Relaxed structures from a DFT study of the reaction Si-H* + SiCl4 → Si-SiCl3* + HCl (ligand exchange on a hydrogen-ended surface) on Si(111), with one H on each top Si atom

They can include metastable forms, forms that only their symmetry keeps from distorting, and reference structures, such as a clean host or a free molecule. Many lattices were held, and may come from another functional. Learned potentials proposed many of the starting structures, and made any amorphous part.

A slab (4 Cl, 18 H and 55 Si atoms), relaxed in r2SCAN+rVV10 with the first 27 atoms held:
77
Lattice="11.531 0 0 -5.7655 9.9861 0 0 0 27.5" pbc="T T F"
H 1.922 1.11 6
H 5.765 1.11 6
H 9.609 1.11 6
H 0 4.438 6
H 3.844 4.438 6
H 7.687 4.438 6
H -1.922 7.767 6
H 1.922 7.767 6
H 5.766 7.767 6
Si 1.922 1.11 7.496
Si 5.765 1.11 7.496
Si 9.609 1.11 7.496
Si 0 4.438 7.496
Si 3.844 4.438 7.496
Si 7.687 4.438 7.496
Si -1.922 7.767 7.496
Si 1.922 7.767 7.496
Si 5.766 7.767 7.496
Si 0 0 8.28
Si 3.844 0 8.28
Si 7.687 0 8.28
Si -1.922 3.329 8.28
Si 1.922 3.329 8.28
Si 5.766 3.329 8.28
Si -3.844 6.657 8.28
Si 0 6.657 8.28
Si 3.844 6.657 8.28
Si 3.845 -0.001 10.628
Si -1.921 3.327 10.628
Si 1.923 3.328 10.628
Si 5.766 3.328 10.629
Si -3.842 6.656 10.629
Si 0.001 6.657 10.628
Si 3.844 6.656 10.627
Si -5.764 9.984 10.627
Si 1.922 9.984 10.627
Si 0.002 2.217 11.411
Si 3.845 2.218 11.414
Si 7.689 2.215 11.411
Si -1.919 5.546 11.413
Si 1.924 5.546 11.413
Si 5.765 5.547 11.412
Si -3.842 8.875 11.413
Si 0.001 8.875 11.414
Si 3.845 8.875 11.412
Si 0.003 2.216 13.76
Si 3.846 2.216 13.764
Si 7.69 2.211 13.76
Si -1.917 5.546 13.763
Si 1.925 5.545 13.763
Si 5.764 5.547 13.762
Si -3.841 8.874 13.763
Si 0.001 8.874 13.764
Si 3.846 8.873 13.762
Si 1.924 1.107 14.524
Si 5.767 1.105 14.525
Si 9.614 1.106 14.522
Si 0.005 4.433 14.524
Si 3.846 4.435 14.526
Si 7.689 4.433 14.503
Si -1.92 7.765 14.526
Si 1.924 7.764 14.524
Si 5.768 7.765 14.525
H 1.922 1.108 16.019
H 5.766 1.103 16.021
H 9.619 1.103 16.017
H 0.012 4.429 16.018
H 3.844 4.434 16.022
H 7.689 4.431 15.992
H -1.921 7.769 16.021
H 1.925 7.763 16.02
H 5.768 7.769 16.021
Cl 7.714 2.474 18.355
Cl -2.096 5.298 18.365
Cl 6.133 5.377 18.428
Si 7.774 4.372 19.052
Cl 7.81 4.339 21.073

A slab (4 Cl, 18 H and 55 Si atoms), relaxed in r2SCAN+rVV10 with the first 27 atoms held:
77
Lattice="11.531 0 0 -5.7655 9.9861 0 0 0 27.5" pbc="T T F"
H 1.922 1.11 6
H 5.765 1.11 6
H 9.609 1.11 6
H 0 4.438 6
H 3.844 4.438 6
H 7.687 4.438 6
H -1.922 7.767 6
H 1.922 7.767 6
H 5.766 7.767 6
Si 1.922 1.11 7.496
Si 5.765 1.11 7.496
Si 9.609 1.11 7.496
Si 0 4.438 7.496
Si 3.844 4.438 7.496
Si 7.687 4.438 7.496
Si -1.922 7.767 7.496
Si 1.922 7.767 7.496
Si 5.766 7.767 7.496
Si 0 0 8.28
Si 3.844 0 8.28
Si 7.687 0 8.28
Si -1.922 3.329 8.28
Si 1.922 3.329 8.28
Si 5.766 3.329 8.28
Si -3.844 6.657 8.28
Si 0 6.657 8.28
Si 3.844 6.657 8.28
Si 0 0.002 10.623
Si 3.844 0 10.623
Si 7.687 0.004 10.627
Si -1.923 3.329 10.634
Si 1.92 3.329 10.624
Si 5.768 3.331 10.633
Si -0.005 6.654 10.628
Si 3.849 6.655 10.627
Si 7.687 6.654 10.633
Si 0.001 2.218 11.413
Si 3.843 2.219 11.402
Si 7.688 2.221 11.432
Si -1.925 5.545 11.435
Si 1.924 5.55 11.398
Si 5.769 5.547 11.434
Si -3.844 8.877 11.402
Si 0.001 8.874 11.4
Si 3.843 8.875 11.399
Si 3.84 2.216 13.744
Si 1.924 5.551 13.739
Si -3.842 8.881 13.745
Si 0.004 8.873 13.743
Si 3.841 8.874 13.74
Si 0.005 2.216 13.762
Si 7.689 2.205 13.796
Si -1.91 5.552 13.799
Si 5.756 5.554 13.8
Si 1.927 1.106 14.518
Si 5.748 1.097 14.519
Si 9.625 1.094 14.526
Si 0.023 4.432 14.525
Si 3.825 4.427 14.522
Si -1.921 7.786 14.521
Si 1.924 7.765 14.513
Si 5.766 7.79 14.522
Si 7.688 4.435 14.553
H 9.656 1.048 16.015
H 1.948 1.094 16.011
H 5.698 1.063 16.009
H 0.083 4.428 16.013
H 3.769 4.401 16.012
H -1.918 7.843 16.012
H 1.925 7.765 16.008
H 5.76 7.853 16.012
Si 7.683 4.429 16.915
Cl 7.687 2.534 17.707
Cl -2.185 5.343 17.708
Cl 6.064 5.388 17.71
Cl 0.028 2.214 18.24
H -1.056 2.896 18.324

A slab (4 Cl, 18 H and 55 Si atoms), relaxed in r2SCAN+rVV10 with the first 27 atoms held:
77
Lattice="11.531 0 0 -5.7655 9.9861 0 0 0 27.5" pbc="T T F"
H 1.922 1.11 6
H 5.765 1.11 6
H 9.609 1.11 6
H 0 4.438 6
H 3.844 4.438 6
H 7.687 4.438 6
H -1.922 7.767 6
H 1.922 7.767 6
H 5.766 7.767 6
Si 1.922 1.11 7.496
Si 5.765 1.11 7.496
Si 9.609 1.11 7.496
Si 0 4.438 7.496
Si 3.844 4.438 7.496
Si 7.687 4.438 7.496
Si -1.922 7.767 7.496
Si 1.922 7.767 7.496
Si 5.766 7.767 7.496
Si 0 0 8.28
Si 3.844 0 8.28
Si 7.687 0 8.28
Si -1.922 3.329 8.28
Si 1.922 3.329 8.28
Si 5.766 3.329 8.28
Si -3.844 6.657 8.28
Si 0 6.657 8.28
Si 3.844 6.657 8.28
Si 3.844 -0.001 10.628
Si -1.922 3.328 10.628
Si 1.922 3.328 10.628
Si 5.766 3.328 10.628
Si -3.844 6.656 10.627
Si 0 6.657 10.629
Si 3.845 6.657 10.627
Si -5.765 9.985 10.625
Si 1.922 9.985 10.628
Si 0.001 2.216 11.411
Si 3.844 2.218 11.414
Si 7.688 2.218 11.412
Si -1.923 5.547 11.414
Si 1.925 5.548 11.412
Si 5.766 5.547 11.413
Si -3.843 8.875 11.411
Si 0.001 8.876 11.414
Si 3.845 8.875 11.411
Si 0 2.213 13.76
Si 3.845 2.217 13.764
Si 7.687 2.217 13.761
Si -1.924 5.547 13.763
Si 1.927 5.547 13.761
Si 5.766 5.546 13.763
Si -3.842 8.875 13.76
Si 0.001 8.875 13.765
Si 3.844 8.874 13.761
Si 1.923 1.106 14.523
Si 5.767 1.107 14.526
Si 9.608 1.106 14.522
Si 0.003 4.435 14.503
Si 3.845 4.436 14.526
Si 7.687 4.435 14.524
Si -1.921 7.766 14.525
Si 1.923 7.765 14.525
Si 5.768 7.765 14.521
H 1.925 1.101 16.018
H 5.769 1.109 16.021
H 9.604 1.103 16.016
H 0.009 4.436 15.993
H 3.847 4.435 16.022
H 7.681 4.431 16.019
H -1.923 7.771 16.02
H 1.926 7.769 16.02
H 5.77 7.767 16.017
Cl -0.189 2.452 18.336
Cl -1.732 5.376 18.334
Cl 1.564 5.245 18.515
Si -0.158 4.338 19.063
Cl -0.277 4.279 21.079

A slab (4 Cl, 18 H and 55 Si atoms), relaxed in r2SCAN+rVV10 with the first 27 atoms held:
77
Lattice="11.531 0 0 -5.7655 9.9861 0 0 0 27.5" pbc="T T F"
H 1.922 1.11 6
H 5.765 1.11 6
H 9.609 1.11 6
H 0 4.438 6
H 3.844 4.438 6
H 7.687 4.438 6
H -1.922 7.767 6
H 1.922 7.767 6
H 5.766 7.767 6
Si 1.922 1.11 7.496
Si 5.765 1.11 7.496
Si 9.609 1.11 7.496
Si 0 4.438 7.496
Si 3.844 4.438 7.496
Si 7.687 4.438 7.496
Si -1.922 7.767 7.496
Si 1.922 7.767 7.496
Si 5.766 7.767 7.496
Si 0 0 8.28
Si 3.844 0 8.28
Si 7.687 0 8.28
Si -1.922 3.329 8.28
Si 1.922 3.329 8.28
Si 5.766 3.329 8.28
Si -3.844 6.657 8.28
Si 0 6.657 8.28
Si 3.844 6.657 8.28
Si 0.001 0.001 10.626
Si 3.844 0 10.628
Si 7.688 -0.001 10.629
Si 1.922 3.331 10.626
Si 5.766 3.327 10.628
Si 9.607 3.328 10.629
Si -3.843 6.657 10.628
Si 0 6.657 10.628
Si 3.847 6.656 10.627
Si 0.002 2.221 11.41
Si 3.842 2.22 11.41
Si 7.687 2.217 11.418
Si -1.923 5.546 11.414
Si 1.925 5.55 11.411
Si 5.768 5.546 11.416
Si -3.843 8.876 11.412
Si 0.001 8.876 11.413
Si 3.846 8.874 11.41
Si 0.003 2.223 13.759
Si 3.84 2.22 13.758
Si 7.685 2.217 13.77
Si -1.922 5.547 13.764
Si 5.77 5.545 13.767
Si 1.927 5.552 13.761
Si -3.842 8.877 13.763
Si 0.001 8.875 13.763
Si 3.847 8.873 13.758
Si 1.921 1.11 14.523
Si 5.758 1.108 14.519
Si 9.614 1.107 14.508
Si 0.005 4.443 14.519
Si 3.845 4.438 14.525
Si 7.691 4.435 14.533
Si -1.921 7.766 14.524
Si 1.926 7.77 14.525
Si 5.769 7.765 14.523
H 1.919 1.111 16.019
H 5.733 1.104 16.013
H 9.627 1.097 15.998
H 3.845 4.433 16.02
H 7.695 4.434 16.029
H 0.015 4.456 16.013
H -1.921 7.767 16.02
H 1.93 7.77 16.021
H 5.769 7.766 16.019
Cl 7.629 1.339 18.343
Cl -0.971 2.856 18.405
Cl 4.636 9.552 18.641
Si 9.49 1.303 19.132
Cl 9.369 1.453 21.143

A slab (4 Cl, 18 H and 55 Si atoms), relaxed in r2SCAN+rVV10 with the first 27 atoms held:
77
Lattice="11.531 0 0 -5.7655 9.9861 0 0 0 27.5" pbc="T T F"
H 1.922 1.11 6
H 5.766 1.11 6
H 9.609 1.11 6
H 0 4.438 6
H 3.844 4.438 6
H 7.687 4.438 6
H -1.922 7.767 6
H 1.922 7.767 6
H 5.766 7.767 6
Si 1.922 1.11 7.496
Si 5.766 1.11 7.496
Si 9.609 1.11 7.496
Si 0 4.438 7.496
Si 3.844 4.438 7.496
Si 7.687 4.438 7.496
Si -1.922 7.767 7.496
Si 1.922 7.767 7.496
Si 5.766 7.767 7.496
Si 0 0 8.28
Si 3.844 0 8.28
Si 7.687 0 8.28
Si -1.922 3.329 8.28
Si 1.922 3.329 8.28
Si 5.766 3.329 8.28
Si -3.844 6.658 8.28
Si 0 6.658 8.28
Si 3.844 6.658 8.28
Si 0.001 0 10.627
Si 3.844 0.002 10.628
Si 7.688 0 10.627
Si -1.92 3.329 10.628
Si 1.923 3.328 10.628
Si 5.767 3.331 10.628
Si -3.843 6.659 10.628
Si -0.001 6.659 10.625
Si 3.843 6.658 10.626
Si 0.001 2.22 11.413
Si 3.845 2.221 11.415
Si 7.689 2.217 11.411
Si -1.92 5.548 11.412
Si 1.921 5.549 11.411
Si 5.765 5.549 11.413
Si -3.842 8.878 11.417
Si 0.001 8.878 11.411
Si 3.846 8.877 11.412
Si 0.001 2.219 13.764
Si 3.846 2.224 13.768
Si 7.689 2.217 13.758
Si 1.923 5.549 13.76
Si -1.918 5.551 13.761
Si 5.763 5.553 13.762
Si -3.841 8.879 13.768
Si 0.003 8.881 13.76
Si 3.843 8.876 13.763
Si 1.925 1.113 14.528
Si 5.768 1.111 14.524
Si 9.611 1.109 14.524
Si 0.002 4.438 14.524
Si 3.844 4.443 14.526
Si 7.688 4.44 14.501
Si -1.917 7.769 14.525
Si 1.921 7.767 14.524
Si 5.767 7.771 14.527
H 1.923 1.113 16.024
H 5.774 1.103 16.019
H 9.61 1.106 16.019
H 0.006 4.442 16.02
H 3.837 4.445 16.02
H 7.691 4.435 15.99
H -1.907 7.772 16.02
H 1.919 7.765 16.019
H 5.759 7.772 16.022
Cl 7.674 6.391 18.319
Cl 6.005 3.534 18.351
Cl 9.312 3.517 18.385
Si 7.657 4.494 19.02
Cl 7.639 4.532 21.04

A slab (3 Cl, 17 H and 55 Si atoms), relaxed in r2SCAN+rVV10 with the first 27 atoms held:
75
Lattice="11.531 0 0 -5.7655 9.9861 0 0 0 27.5" pbc="T T F"
H 1.922 1.11 6
H 5.765 1.11 6
H 9.609 1.11 6
H 0 4.438 6
H 3.844 4.438 6
H 7.687 4.438 6
H -1.922 7.767 6
H 1.922 7.767 6
H 5.766 7.767 6
Si 1.922 1.11 7.496
Si 5.765 1.11 7.496
Si 9.609 1.11 7.496
Si 0 4.438 7.496
Si 3.844 4.438 7.496
Si 7.687 4.438 7.496
Si -1.922 7.767 7.496
Si 1.922 7.767 7.496
Si 5.766 7.767 7.496
Si 0 0 8.28
Si 3.844 0 8.28
Si 7.687 0 8.28
Si -1.922 3.329 8.28
Si 1.922 3.329 8.28
Si 5.766 3.329 8.28
Si -3.844 6.657 8.28
Si 0 6.657 8.28
Si 3.844 6.657 8.28
Si 0 -0.001 10.622
Si 3.845 0 10.622
Si 7.688 0.006 10.628
Si -1.923 3.331 10.633
Si 1.923 3.328 10.623
Si 5.77 3.331 10.632
Si -3.842 6.654 10.633
Si -0.004 6.654 10.626
Si 3.85 6.655 10.627
Si 0.002 2.22 11.402
Si 3.845 2.219 11.402
Si 7.689 2.222 11.435
Si -1.923 5.545 11.435
Si 1.924 5.549 11.401
Si 5.77 5.545 11.435
Si -3.843 8.877 11.403
Si 0.003 8.875 11.398
Si 3.844 8.877 11.4
Si 0.006 2.215 13.746
Si 3.842 2.216 13.748
Si 1.926 5.549 13.743
Si -3.843 8.88 13.748
Si 0.006 8.875 13.74
Si 3.842 8.873 13.744
Si 7.69 2.209 13.798
Si -1.909 5.551 13.8
Si 5.759 5.553 13.799
Si 1.925 1.108 14.516
Si 5.751 1.096 14.521
Si 9.629 1.097 14.521
Si 0.022 4.426 14.522
Si 3.829 4.427 14.522
Si -1.917 7.787 14.522
Si 1.923 7.765 14.513
Si 5.767 7.787 14.523
Si 7.691 4.438 14.561
H 1.923 1.109 16.01
H 5.706 1.059 16.011
H 9.676 1.065 16.012
H 0.075 4.402 16.012
H 3.775 4.401 16.012
H -1.911 7.844 16.012
H 1.922 7.764 16.008
H 5.762 7.846 16.013
Si 7.69 4.439 16.925
Cl 7.684 2.545 17.702
Cl -2.199 5.383 17.702
Cl 6.05 5.393 17.695

A slab (3 Cl, 17 H and 55 Si atoms), relaxed in r2SCAN+rVV10 with the first 27 atoms held:
75
Lattice="11.531 0 0 -5.7655 9.9861 0 0 0 27.5" pbc="T T F"
H 1.922 1.11 6
H 5.765 1.11 6
H 9.609 1.11 6
H 0 4.438 6
H 3.844 4.438 6
H 7.687 4.438 6
H -1.922 7.767 6
H 1.922 7.767 6
H 5.766 7.767 6
Si 1.922 1.11 7.496
Si 5.765 1.11 7.496
Si 9.609 1.11 7.496
Si 0 4.438 7.496
Si 3.844 4.438 7.496
Si 7.687 4.438 7.496
Si -1.922 7.767 7.496
Si 1.922 7.767 7.496
Si 5.766 7.767 7.496
Si 0 0 8.28
Si 3.844 0 8.28
Si 7.687 0 8.28
Si -1.922 3.329 8.28
Si 1.922 3.329 8.28
Si 5.766 3.329 8.28
Si -3.844 6.657 8.28
Si 0 6.657 8.28
Si 3.844 6.657 8.28
Si 0 0.001 10.622
Si 3.844 0 10.622
Si 7.687 0.007 10.628
Si 1.922 3.329 10.623
Si 5.769 3.332 10.633
Si 9.607 3.33 10.633
Si -3.842 6.654 10.633
Si -0.003 6.653 10.627
Si 3.85 6.657 10.627
Si 0.001 2.219 11.404
Si 3.844 2.219 11.403
Si 7.687 2.223 11.436
Si -1.923 5.544 11.436
Si 1.926 5.55 11.4
Si 5.77 5.547 11.435
Si -3.843 8.877 11.404
Si 0.002 8.873 11.397
Si 3.843 8.878 11.4
Si 0.005 2.217 13.748
Si 3.842 2.218 13.748
Si 1.926 5.551 13.741
Si -3.844 8.88 13.748
Si 0.002 8.872 13.739
Si 3.839 8.878 13.742
Si 7.686 2.21 13.801
Si -1.911 5.549 13.802
Si 5.76 5.555 13.8
Si 1.924 1.109 14.514
Si 5.748 1.093 14.52
Si 9.626 1.1 14.524
Si 0.025 4.428 14.523
Si 3.83 4.43 14.523
Si -1.921 7.784 14.524
Si 1.922 7.766 14.511
Si 5.762 7.791 14.521
Si 7.688 4.439 14.564
H 5.695 1.043 16.008
H 1.924 1.11 16.009
H 9.666 1.069 16.016
H 0.093 4.407 16.012
H 3.782 4.412 16.014
H -1.912 7.836 16.015
H 1.921 7.765 16.006
H 5.748 7.86 16.01
Si 7.685 4.437 16.929
Cl 7.568 2.545 17.701
Cl -2.152 5.282 17.711
Cl 6.107 5.486 17.703

A slab (3 Cl, 17 H and 55 Si atoms), relaxed in r2SCAN+rVV10 with the first 27 atoms held:
75
Lattice="11.531 0 0 -5.7655 9.9861 0 0 0 27.5" pbc="T T F"
H 1.922 1.11 6
H 5.766 1.11 6
H 9.609 1.11 6
H 0 4.438 6
H 3.844 4.438 6
H 7.687 4.438 6
H -1.922 7.767 6
H 1.922 7.767 6
H 5.766 7.767 6
Si 1.922 1.11 7.496
Si 5.766 1.11 7.496
Si 9.609 1.11 7.496
Si 0 4.438 7.496
Si 3.844 4.438 7.496
Si 7.687 4.438 7.496
Si -1.922 7.767 7.496
Si 1.922 7.767 7.496
Si 5.766 7.767 7.496
Si 0 0 8.28
Si 3.844 0 8.28
Si 7.687 0 8.28
Si -1.922 3.329 8.28
Si 1.922 3.329 8.28
Si 5.766 3.329 8.28
Si -3.844 6.658 8.28
Si 0 6.658 8.28
Si 3.844 6.658 8.28
Si 0.004 0.001 10.626
Si 3.842 0.002 10.626
Si 7.689 0.005 10.623
Si -1.922 3.328 10.634
Si 1.923 3.325 10.627
Si 5.767 3.329 10.634
Si -3.843 6.656 10.634
Si -0.005 6.654 10.622
Si 3.85 6.654 10.623
Si 0.001 2.218 11.419
Si 3.846 2.219 11.42
Si 7.689 2.22 11.429
Si -1.923 5.545 11.428
Si 1.923 5.549 11.388
Si 5.769 5.546 11.429
Si -3.842 8.876 11.42
Si 0.003 8.875 11.388
Si 3.844 8.875 11.389
Si 1.924 5.553 13.725
Si 0.008 8.873 13.724
Si 3.84 8.872 13.726
Si 0.002 2.217 13.772
Si 3.845 2.218 13.774
Si 7.69 2.205 13.791
Si -1.907 5.553 13.789
Si 5.757 5.554 13.791
Si -3.841 8.876 13.773
Si 1.924 1.108 14.533
Si 5.761 1.087 14.524
Si 9.619 1.086 14.524
Si 0.026 4.44 14.522
Si 3.824 4.442 14.524
Si 7.691 4.438 14.538
Si -1.903 7.783 14.522
Si 1.923 7.765 14.498
Si 5.753 7.784 14.524
H 5.754 1.013 16.013
H 9.627 1.014 16.013
H 1.924 1.108 16.028
H 0.094 4.471 16.011
H 3.757 4.47 16.012
H -1.841 7.827 16.011
H 1.922 7.765 15.992
H 5.693 7.827 16.012
Si 7.696 4.442 16.879
Cl 9.342 3.495 17.646
Cl 7.7 6.343 17.638
Cl 6.052 3.496 17.651
